Relaxed crystal structures

V3Ga (Pm-3n), relaxed in r2SCAN:
{"group": "Pm-3n", "cell": {"a": 4.815}, "sites": [["Ga", "2a", 0, 0, 0], ["V", "6c", 0.25, 0, 0.5]]}

VZn6 (C2/m), relaxed in r2SCAN:
{"group": "C2/m", "cell": {"a": 13.861, "b": 7.193, "c": 5.131, "beta": 126.73}, "sites": [["V", "2a", 0, 0, 0], ["V", "2c", 0, 0, 0.5], ["Zn", "4i", 0.1001, 0.5, 0.3019], ["Zn", "4i", 0.2178, 0, 0.0915], ["Zn", "8j", 0.0902, 0.3122, 0.8478], ["Zn", "8j", 0.1795, 0.1757, 0.5488]]}

CuZn5Ga (C2/m), no spin, relaxed in r2SCAN:
{"group": "C2/m", "cell": {"a": 12.713, "b": 7.981, "c": 5.061, "beta": 127.45}, "sites": [["Cu", "2a", 0, 0, 0], ["Cu", "2c", 0, 0, 0.5], ["Ga", "4i", 0.1139, 0.5, 0.2931], ["Zn", "4i", 0.2576, 0, 0.0725], ["Zn", "8j", 0.0917, 0.2556, 0.9008], ["Zn", "8j", 0.1648, 0.1866, 0.5242]]}

VGa3Al6 (P63/m), no spin, relaxed in r2SCAN:
{"group": "P6_3/m", "cell": {"a": 7.096, "c": 7.893}, "sites": [["V", "2b", 0, 0, 0], ["Al", "12i", 0.4275, 0.128, 0.9347], ["Ga", "6h", 0.2751, 0.0726, 0.25]]}

Zr2V3Ga (P63/mmc), relaxed in r2SCAN:
{"group": "P6_3/mmc", "cell": {"a": 5.224, "c": 8.718}, "sites": [["Zr", "4f", "1/3", "2/3", 0.0565], ["Ga", "2a", 0, 0, 0], ["V", "6h", 0.825, 0.65, 0.25]]}

Hf2V3Zn (P63/mmc), relaxed in r2SCAN:
{"group": "P6_3/mmc", "cell": {"a": 5.14, "c": 8.655}, "sites": [["Hf", "4f", "1/3", "2/3", 0.0619], ["Zn", "2a", 0, 0, 0], ["V", "6h", 0.8249, 0.6498, 0.25]]}

Hf2V3Ga (P63/mmc), no spin, relaxed in r2SCAN:
{"group": "P6_3/mmc", "cell": {"a": 5.116, "c": 8.653}, "sites": [["Hf", "4f", "1/3", "2/3", 0.0622], ["Ga", "2a", 0, 0, 0], ["V", "6h", 0.8215, 0.643, 0.25]]}

Zn7Ga6 (R-3), relaxed in LDA:
{"group": "R-3", "cell": {"a": 10.297, "c": 6.474}, "sites": [["Zn", "3a", 0, 0, 0], ["Zn", "18f", 0.1612, 0.139, 0.3344], ["Ga", "18f", 0.0459, 0.2783, 0.1015]]}

Ca2Zn3Ga (P63/mmc), relaxed in LDA:
{"group": "P6_3/mmc", "cell": {"a": 5.441, "c": 8.496}, "sites": [["Ca", "4f", "1/3", "2/3", 0.0568], ["Ga", "2a", 0, 0, 0], ["Zn", "6h", 0.8304, 0.6608, 0.25]]}

Mg2ZnGa3 (P63/mmc), relaxed in LDA:
{"group": "P6_3/mmc", "cell": {"a": 5.403, "c": 8.102}, "sites": [["Mg", "4f", "1/3", "2/3", 0.0629], ["Zn", "2a", 0, 0, 0], ["Ga", "6h", 0.8288, 0.6576, 0.25]]}

Ti2V3Ga (P63/mmc), relaxed in r2SCAN:
{"group": "P6_3/mmc", "cell": {"a": 4.908, "c": 8.53}, "sites": [["Ti", "4f", "1/3", "2/3", 0.0556], ["Ga", "2a", 0, 0, 0], ["V", "6h", 0.8239, 0.6478, 0.25]]}
